Relaxed point defects in LiBiO2 (C2/c)

Each is one defect in a periodic cell, named by the atoms that it adds and removes. Nearby atoms may have rearranged, and its site needn't be the most stable one. Unless it was free, the lattice is the bulk crystal's, which may come from another functional.

One O vacancy (Bi16Li16O31, charge +2), loosely relaxed in r2SCAN+rVV10:
63
Lattice="8.0523 -2.6175 4.6944 0 10.47 0 -2.4402 5.235 9.364" pbc="T T T"
Li 3.968 5.287 2.33
Bi 0.447 1.191 2.599
Bi 0.874 6.5 2.774
O 0.681 4.385 2.947
O 0.744 9.642 2.995
O 2.862 6.574 3.298
O 4.608 4.016 3.728
O 4.594 9.164 3.753
O 6.734 6.983 4.048
Bi 6.635 -1.384 4.108
O 6.709 1.806 4.067
Bi 6.604 3.925 4.297
Li 3.412 5.318 4.663
Li 3.405 7.836 4.672
Li 3.571 10.274 4.886
Li 3.726 2.915 4.966
Bi 0.347 3.925 5.076
Bi 0.293 9.187 5.142
O 0.082 6.027 5.303
O 0.037 11.291 5.308
O 2.329 3.969 5.634
O 2.286 9.149 5.654
O 3.905 1.307 5.987
O 3.983 6.609 6.068
O 6.009 3.467 6.39
O 6.493 8.662 6.47
Bi 5.894 1.357 6.614
Bi 5.935 6.52 6.651
Li 2.807 5.268 7.016
Li 2.82 7.866 7.032
Li 2.717 10.5 7.04
Li 2.754 2.626 7.05
Bi -0.299 6.501 7.4
Bi -0.345 11.752 7.438
O -0.544 9.639 7.631
O -0.493 4.396 7.658
O 1.678 6.562 7.959
O 1.635 11.807 7.974
O 3.308 3.956 8.407
O 3.286 9.182 8.401
O 5.443 1.789 8.729
O 5.502 7.042 8.734
Bi 5.27 3.889 8.994
Bi 5.237 9.143 9.021
Li 2.133 5.238 9.316
Li 2.148 7.841 9.325
Li 2.215 2.609 9.368
Li 2.136 10.481 9.353
Bi -0.896 14.364 9.749
Bi -0.927 9.172 9.776
O -1.132 6.019 10.046
O -1.175 11.274 10.01
O 1.078 3.882 10.318
O 1.059 9.169 10.32
O 2.699 11.75 10.741
O 2.631 6.52 10.835
O 4.814 3.427 11.144
O 4.751 8.676 11.107
Bi 4.658 6.568 11.323
Bi 4.676 11.765 11.259
Li 1.771 5.024 11.614
Li 1.929 8.122 11.615
Li 1.584 13.034 11.706

One interstitial Li atom (Bi16Li17O32, charge +1), loosely relaxed in r2SCAN+rVV10:
65
Lattice="8.0523 -2.6175 4.6944 0 10.47 0 -2.4402 5.235 9.364" pbc="T T T"
Li 3.948 -0.002 2.349
Li 3.99 2.633 2.361
Bi 0.841 1.272 2.707
Bi 0.905 6.533 2.745
O 0.662 4.425 2.953
O 0.678 9.646 2.969
O 2.881 6.552 3.297
O 2.788 1.328 3.471
O 4.567 3.983 3.697
O 4.563 9.147 3.701
O 6.743 7.006 4.006
O 6.707 1.812 4.061
Bi 6.545 -1.362 4.248
Bi 6.543 3.931 4.267
Li 3.619 2.697 4.68
Li 3.373 5.223 4.666
Li 3.433 7.833 4.686
Li 3.523 10.375 4.675
Bi 0.241 3.982 5.082
Bi 0.316 9.193 5.103
O 0.177 6.085 5.335
O 0.166 11.326 5.359
Li 1.985 1.451 5.551
O 2.247 3.734 5.629
O 2.307 9.201 5.649
O 3.91 1.284 6.064
O 3.906 6.508 6.066
O 6.053 3.452 6.37
O 6.12 8.663 6.373
Bi 5.934 1.352 6.597
Bi 5.901 6.556 6.594
Li 2.755 5.228 7.027
Li 2.826 7.83 7.047
Li 2.984 2.689 7.145
Li 2.897 10.38 7.1
Bi -0.303 6.528 7.452
Bi -0.348 11.745 7.5
O -0.493 4.411 7.631
O -0.504 9.64 7.652
O 1.701 11.799 7.853
O 1.676 6.562 7.999
O 3.344 3.993 8.448
O 3.342 9.146 8.454
O 5.488 1.823 8.695
O 5.538 7.013 8.723
Bi 5.331 3.934 8.978
Bi 5.329 9.109 8.982
Li 2.202 2.638 9.364
Li 2.169 5.251 9.388
Li 2.198 7.851 9.396
Li 2.156 10.465 9.351
Bi -0.926 14.416 9.744
Bi -0.942 9.18 9.776
O -1.075 6.057 10.004
O -1.111 11.297 9.987
O 1.049 3.906 10.315
O 1.04 9.148 10.324
O 2.695 11.774 10.709
O 2.657 6.546 10.804
O 4.916 3.437 11.077
O 4.94 8.658 11.103
Bi 4.684 11.798 11.245
Bi 4.65 6.558 11.32
Li 1.562 10.488 11.685
Li 1.597 13.079 11.698

Bi in place of one Li atom (Bi17Li15O32, charge +2), loosely relaxed in r2SCAN+rVV10:
64
Lattice="8.0523 -2.6175 4.6944 0 10.47 0 -2.4402 5.235 9.364" pbc="T T T"
Bi 3.653 0.002 2.283
Li 4.004 2.847 2.411
Bi 0.919 6.537 2.745
Bi 0.645 1.316 2.839
O 0.731 4.429 2.941
O 0.874 9.682 3.034
O 2.906 6.576 3.298
O 2.659 1.659 3.463
O 4.574 4.015 3.762
O 4.618 9.135 3.783
O 6.693 1.789 4.035
O 6.873 7.029 4.02
Bi 6.678 -1.351 4.269
Bi 6.553 3.913 4.293
Li 3.414 5.286 4.671
Li 3.423 7.843 4.716
Li 3.478 2.757 4.794
Li 3.335 10.547 4.944
Bi 0.35 3.969 5.074
Bi 0.332 9.165 5.104
O 0.102 6.079 5.311
O 0.048 11.275 5.287
O 2.308 3.988 5.672
O 2.309 9.158 5.69
O 3.955 1.334 6.13
O 3.978 6.57 6.069
O 6.153 3.468 6.417
O 6.285 8.653 6.382
Bi 5.946 6.55 6.624
Bi 5.945 1.372 6.654
Li 2.8 2.615 7.023
Li 2.865 5.255 6.966
Li 2.85 7.845 7.051
Li 2.811 10.445 7.115
Bi -0.285 6.552 7.402
Bi -0.311 11.733 7.438
O -0.607 4.45 7.596
O -0.666 9.635 7.628
O 1.693 6.526 7.966
O 1.673 11.712 7.952
O 3.363 3.897 8.371
O 3.321 9.133 8.441
O 5.564 7.028 8.728
O 5.558 1.816 8.776
Bi 5.328 3.926 8.966
Bi 5.295 9.124 8.995
Li 2.18 5.102 9.106
Li 2.277 12.955 9.294
Li 2.186 7.845 9.359
Li 2.165 10.421 9.372
Bi -1.118 14.359 9.608
Bi -0.952 9.196 9.816
O -1.125 11.306 9.993
O 0.965 3.657 10.057
O -1.016 5.975 10.144
O 1.045 9.151 10.311
O 2.762 11.705 10.721
O 2.719 6.524 10.763
O 4.843 3.467 11.085
O 4.877 8.672 11.101
Bi 4.762 11.808 11.2
Bi 4.81 6.592 11.35
Li 1.583 10.481 11.701
Li 1.64 12.874 11.654

One Li vacancy (Bi16Li15O32, charge -1), loosely relaxed in r2SCAN+rVV10:
63
Lattice="8.0523 -2.6175 4.6944 0 10.47 0 -2.4402 5.235 9.364" pbc="T T T"
Li 4.015 5.236 2.345
Li 4.035 2.537 2.356
Bi 0.862 1.301 2.721
Bi 0.91 6.514 2.786
O 0.704 4.41 2.992
O 0.714 9.652 2.972
O 2.892 6.534 3.321
O 2.773 1.501 3.364
O 4.556 3.956 3.746
O 4.541 9.04 3.787
O 6.762 7.007 4.028
O 6.764 1.812 4.05
Bi 6.498 -1.355 4.246
Bi 6.541 3.917 4.277
Li 3.419 0.005 4.412
Li 3.409 2.666 4.702
Li 3.395 5.236 4.719
Li 3.427 7.821 4.708
Bi 0.31 3.949 5.121
Bi 0.3 9.189 5.082
O 0.089 6.056 5.342
O 0.061 11.292 5.342
O 2.284 9.145 5.609
O 2.285 3.942 5.696
O 3.965 1.308 6.018
O 3.919 6.519 6.114
O 6.137 3.461 6.399
O 6.13 8.67 6.393
Bi 5.941 1.35 6.576
Bi 5.917 6.571 6.605
Li 2.833 10.467 6.933
Li 2.854 2.614 7.036
Li 2.806 7.852 7.037
Li 2.756 5.242 7.119
Bi -0.338 6.518 7.474
Bi -0.281 11.749 7.459
O -0.568 4.408 7.623
O -0.486 9.647 7.684
O 1.722 11.757 7.937
O 1.641 6.564 8.024
O 3.357 9.18 8.387
O 3.321 3.932 8.454
O 5.519 1.797 8.7
O 5.558 7.034 8.721
Bi 5.342 9.143 8.942
Bi 5.303 3.899 8.969
Li 2.203 10.459 9.336
Li 2.212 13.036 9.347
Li 2.228 7.884 9.365
Li 2.091 5.223 9.62
Bi -0.903 9.188 9.795
Bi -0.967 14.395 9.764
O -1.076 6.051 9.986
O -1.135 11.291 10.034
O 0.997 3.725 10.198
O 1.079 9.166 10.323
O 2.793 6.668 10.697
O 2.725 11.745 10.745
O 4.906 3.438 11.082
O 5.001 8.709 11.085
Bi 4.725 6.601 11.285
Bi 4.711 11.795 11.277
Li 1.578 13.146 11.694

One Bi vacancy (Bi15Li16O32, charge -3), loosely relaxed in r2SCAN+rVV10:
63
Lattice="8.0523 -2.6175 4.6944 0 10.47 0 -2.4402 5.235 9.364" pbc="T T T"
Li 3.876 0.116 2.383
Li 4.077 2.709 2.391
Li 4.016 7.928 2.369
O 0.929 4.328 2.622
Bi 0.884 6.466 2.935
O 0.615 9.318 2.859
O 2.917 6.566 3.343
O 2.946 1.561 3.5
O 4.705 4.041 3.731
O 4.545 9.242 3.737
O 6.692 1.806 4.053
Bi 1.19 2.582 4.111
O 6.651 7.071 4.069
Bi 6.689 3.915 4.329
Bi 6.546 -1.299 4.37
Li 3.4 0.023 4.718
Li 3.396 5.181 4.671
Li 3.443 7.861 4.706
Li 3.92 2.622 4.844
Bi 0.299 9.237 5.009
O 0.1 6.417 5.053
O 0.176 11.386 5.405
O 2.376 3.64 5.51
O 2.291 9.138 5.629
O 3.885 6.451 6.091
O 4.048 1.176 6.178
O 6.071 3.387 6.389
O 5.954 8.667 6.432
Bi 5.897 6.552 6.619
Bi 6.038 1.284 6.72
Li 2.637 5.106 6.949
Li 2.827 2.52 7.049
Li 2.748 7.773 7.012
Li 2.753 10.407 7.046
Bi -0.375 6.396 7.284
O -0.726 4.333 7.543
O -0.544 9.661 7.559
Bi -0.34 11.783 7.57
O 1.618 6.476 7.956
O 1.686 11.764 8.039
O 3.283 3.906 8.4
O 3.304 9.13 8.426
O 5.45 7.013 8.736
O 5.495 1.785 8.762
Bi 5.294 3.896 8.948
Bi 5.293 9.116 8.957
Li 2.123 5.235 9.365
Li 2.143 7.824 9.362
Li 2.189 10.483 9.399
Li 2.147 13.116 9.399
O -1.305 6.203 9.687
Bi -0.905 9.123 9.776
O -1.162 11.259 9.783
Bi -1.073 14.624 9.962
O 1.102 9.178 10.336
O 0.989 4.013 10.361
O 2.691 6.554 10.77
O 2.734 11.823 10.766
O 4.875 3.47 11.066
O 4.884 8.674 11.093
Bi 4.688 6.569 11.318
Bi 4.746 11.837 11.341
Li 1.601 10.537 11.715

One interstitial O atom (Bi16Li16O33, charge -2), loosely relaxed in r2SCAN+rVV10:
65
Lattice="8.0523 -2.6175 4.6944 0 10.47 0 -2.4402 5.235 9.364" pbc="T T T"
Li 4.062 0.014 2.391
Bi 0.866 1.272 2.775
O 0.767 4.446 2.811
Bi 0.976 6.555 2.767
O 0.693 9.642 3.026
O 2.871 1.336 3.266
O 2.966 6.57 3.264
O 4.546 3.936 3.68
O 4.511 9.205 3.848
O 6.739 1.784 3.977
Bi 6.541 3.886 4.214
O 6.669 7.059 4.23
Bi 6.51 -1.293 4.307
Li 3.424 2.619 4.658
Li 3.405 5.242 4.691
Li 3.407 7.848 4.713
Li 3.301 10.464 4.657
Bi 0.382 3.973 4.978
O 0.676 6.119 5.186
Bi 0.247 9.184 5.168
O 0.106 11.302 5.315
O 2.358 3.874 5.657
O 2.246 9.141 5.663
O 3.879 1.272 5.95
O -1.513 4.975 5.896
O 3.962 6.532 6.07
O 6.1 3.449 6.321
Bi 5.848 1.35 6.517
O 6.113 8.688 6.532
Bi 5.933 6.565 6.659
Li 2.809 5.216 7.04
Li 2.829 7.84 7.024
Li 2.782 10.48 7.005
Li 2.866 2.612 7.059
Bi -0.233 6.339 7.28
Bi -0.304 11.811 7.442
O -0.505 9.683 7.582
O 0.019 4.311 7.919
O 1.727 6.585 7.964
O 1.678 11.787 7.981
O 3.327 9.182 8.383
O 5.137 1.685 8.497
O 3.295 3.935 8.469
O 5.486 7.061 8.791
Bi 5.309 9.194 8.939
Bi 5.248 3.713 9.17
Li 2.111 5.206 9.349
Li 2.208 7.847 9.336
Li 2.188 10.463 9.34
Li 2.206 13.084 9.408
Bi -0.927 9.197 9.714
O -1.072 11.312 9.909
Bi -0.833 14.423 9.857
O -1.155 6.049 10.037
O 1.054 9.132 10.28
O 1.104 3.902 10.502
O 2.699 6.542 10.728
O 2.694 11.699 10.724
O 4.876 8.682 11.073
Bi 4.704 6.569 11.195
O 4.33 3.475 11.266
Bi 4.652 11.795 11.449
Li 1.582 7.85 11.674
Li 1.552 10.454 11.661
Li 1.727 13.095 11.767

Li in place of one Bi atom (Bi15Li17O32, charge -2), loosely relaxed in r2SCAN+rVV10:
64
Lattice="8.0523 -2.6175 4.6944 0 10.47 0 -2.4402 5.235 9.364" pbc="T T T"
Li 3.999 0.084 2.367
Li 4.033 2.584 2.392
Li 4.013 5.254 2.362
Li 4.027 7.889 2.354
Li 1.45 0.928 2.452
Bi 0.887 6.493 2.834
O 0.644 9.668 2.768
O 0.725 4.364 2.962
O 2.953 1.373 3.289
O 2.895 6.572 3.329
O 4.575 9.187 3.715
O 4.577 4 3.766
O 6.701 1.799 4.059
O 6.731 7.06 4.058
Bi 6.549 -1.294 4.306
Bi 6.547 3.905 4.327
Li 3.36 0.099 4.608
Li 3.371 2.586 4.633
Li 3.402 5.251 4.71
Li 3.457 7.897 4.697
Bi 0.33 9.298 4.858
Bi 0.333 3.844 5.095
O 0.097 5.97 5.235
O -0.077 11.297 5.427
O 2.282 9.197 5.582
O 2.308 3.923 5.673
O 3.927 1.302 6.115
O 3.941 6.553 6.086
O 6.104 3.436 6.441
O 6.029 8.728 6.396
Bi 5.909 1.323 6.633
Bi 5.951 6.623 6.602
Li 2.81 2.612 7.038
Li 2.785 5.25 7.034
Li 2.789 7.872 7.013
Li 2.763 10.467 6.998
Bi -0.329 6.494 7.433
O -0.506 4.363 7.535
Bi -0.375 11.65 7.567
O -0.593 9.56 7.802
O 1.673 6.556 7.982
O 1.653 11.767 8.004
O 3.327 3.936 8.427
O 3.341 9.179 8.409
O 5.489 1.794 8.748
O 5.522 7.043 8.724
Bi 5.317 3.907 8.968
Bi 5.339 9.148 8.967
Li 2.168 5.243 9.376
Li 2.224 7.855 9.384
Li 2.182 10.463 9.372
Li 2.179 13.096 9.377
O -1.091 6.123 9.735
Bi -0.966 14.501 9.822
Bi -0.915 9.082 9.961
O -1.154 11.219 10.085
O 1.047 3.941 10.327
O 1.106 9.158 10.361
O 2.779 6.527 10.72
O 2.715 11.786 10.764
O 4.892 3.452 11.087
O 4.882 8.694 11.092
Bi 4.746 6.585 11.317
Bi 4.71 11.818 11.311
